Relaxed surfaces of ZrRhCu (Cmcm)

Miller indices refer to the conventional cell with roughly a = 4.2 Å, b = 9.0 Å, c = 5.0 Å. A slab's termination, or an adsorbate's site, needn't be the most stable one. Unless it was free, the lattice is the bulk crystal's, which may come from another functional.

A (130) slab (10 Cu, 10 Rh and 10 Zr atoms), relaxed in PBEsol:
30
Lattice="5.0473 0 0 0 7.7046 0 0 0 25.6928" pbc="T T F"
Rh 1.262 4.478 7.609
Zr 1.262 1.841 7.838
Cu 2.559 6.72 8.047
Cu 5.012 6.72 8.047
Zr 3.786 4.027 8.338
Rh 3.786 1.298 8.473
Rh 1.262 0.258 9.947
Zr 1.262 5.214 10.102
Cu 2.528 2.461 10.418
Cu 5.043 2.461 10.418
Zr 3.786 7.384 10.713
Rh 3.786 4.671 10.899
Rh 1.262 3.647 12.371
Zr 1.262 0.95 12.538
Cu 0 5.872 12.846
Cu 2.524 5.872 12.846
Zr 3.786 3.09 13.155
Rh 3.786 0.392 13.322
Rh 1.262 7.073 14.794
Zr 1.262 4.36 14.979
Cu 0.004 1.578 15.274
Cu 2.52 1.578 15.274
Zr 3.786 6.53 15.59
Rh 3.786 3.781 15.746
Rh 1.262 2.741 17.22
Zr 1.262 0.012 17.355
Cu 0.036 5.024 17.646
Cu 2.488 5.024 17.646
Zr 3.786 2.198 17.855
Rh 3.786 7.266 18.084

A (010) slab (8 Cu, 8 Rh and 8 Zr atoms), relaxed in PBEsol with the first 12 atoms held:
24
Lattice="4.1754 0 0 0 5.0473 0 0 0 32.0471" pbc="T T F"
Rh 2.088 3.786 11.987
Zr 2.088 1.262 12.952
Zr 0 3.786 13.706
Rh 0 1.262 14.671
Cu 2.088 0 15.573
Cu 2.088 2.524 15.573
Rh 0 3.786 16.474
Zr 0 1.262 17.439
Zr 2.088 3.786 18.193
Rh 2.088 1.262 19.158
Cu 0 0 20.06
Cu 0 2.524 20.06
Rh 0 3.786 7.626
Zr 0 1.262 8.568
Zr 2.088 3.786 9.2
Rh 2.088 1.262 10.18
Cu 0 2.525 11.101
Cu 0 5.046 11.101
Rh 2.088 3.786 20.947
Zr 2.088 1.262 21.895
Zr 0 3.786 22.713
Rh 0 1.262 23.626
Cu 2.088 2.578 24.27
Cu 2.088 4.993 24.27

A (021) slab (20 Cu, 20 Rh and 20 Zr atoms), relaxed in PBEsol:
60
Lattice="7.0689 0 0 -2.4662 7.9782 0 0 0 31.7678" pbc="T T F"
Cu 0.318 0.103 7.733
Zr 1.523 2.622 8.208
Zr 0.267 6.674 8.202
Rh 6.182 1.941 9.043
Rh 4.961 5.879 9.037
Cu 2.847 7.432 9.116
Cu 4.074 3.452 9.244
Rh 3.197 0.992 9.324
Rh 1.949 4.975 9.301
Zr 0.769 0.236 10.337
Zr -0.453 4.234 10.293
Cu 1.033 6.87 10.849
Cu 2.216 2.878 10.857
Zr 4.936 1.541 11.374
Zr 3.709 5.503 11.374
Rh 2.546 0.789 12.36
Rh 1.289 4.77 12.358
Cu -0.797 6.314 12.547
Cu 0.43 2.315 12.561
Rh 5.411 3.862 12.695
Rh 4.165 7.84 12.696
Zr 2.99 3.117 13.65
Zr 1.764 7.094 13.648
Cu 5.68 1.756 14.198
Cu 4.46 5.749 14.205
Zr 1.341 0.413 14.765
Zr 0.098 4.402 14.77
Rh 4.748 3.651 15.718
Rh 3.514 7.644 15.717
Cu 3.894 1.203 15.886
Cu 2.663 5.194 15.882
Rh 1.809 2.747 16.05
Rh 0.576 6.731 16.05
Zr -0.61 1.995 16.998
Zr 5.216 5.984 17.003
Cu 2.096 0.648 17.563
Cu 0.877 4.641 17.57
Zr 3.567 3.28 18.118
Zr 2.327 7.282 18.12
Rh 1.145 2.535 19.073
Rh -0.075 6.535 19.072
Cu 0.285 0.083 19.221
Cu -0.942 4.082 19.207
Rh 5.267 1.627 19.41
Rh 4.011 5.609 19.408
Zr 2.848 0.894 20.393
Zr 1.62 4.856 20.394
Cu 4.34 3.519 20.911
Cu 3.057 7.505 20.919
Zr -1.281 6.161 21.431
Zr -0.059 2.163 21.475
Rh 3.359 5.405 22.444
Rh 4.608 1.422 22.467
Cu 2.483 2.945 22.524
Rh 1.595 0.518 22.731
Rh 0.375 4.456 22.725
Cu 1.243 6.943 22.651
Zr 5.034 3.775 23.56
Zr 3.823 7.701 23.566
Cu -0.83 6.294 24.035

A (001) slab (6 Cu, 6 Rh and 6 Zr atoms), relaxed in PBEsol with the first 6 atoms held:
18
Lattice="4.1754 0 0 2.0877 4.4872 0 0 0 28.8802" pbc="T T F"
Zr 2.088 1.867 12.547
Rh 4.175 3.586 12.547
Cu 0 0 13.809
Rh 2.088 0.902 15.071
Zr 4.175 2.62 15.071
Cu 0 0 16.333
Zr 2.088 1.754 7.585
Rh 4.175 3.407 7.643
Cu 2.088 4.47 8.698
Rh 2.088 0.883 10.011
Zr 4.175 2.599 10.023
Cu 2.088 4.468 11.279
Zr 2.088 1.881 17.604
Rh 4.175 3.591 17.617
Cu 4.175 0.075 18.82
Rh 2.088 1.018 20.101
Zr 4.175 2.697 20.117
Cu 2.088 4.454 21.228
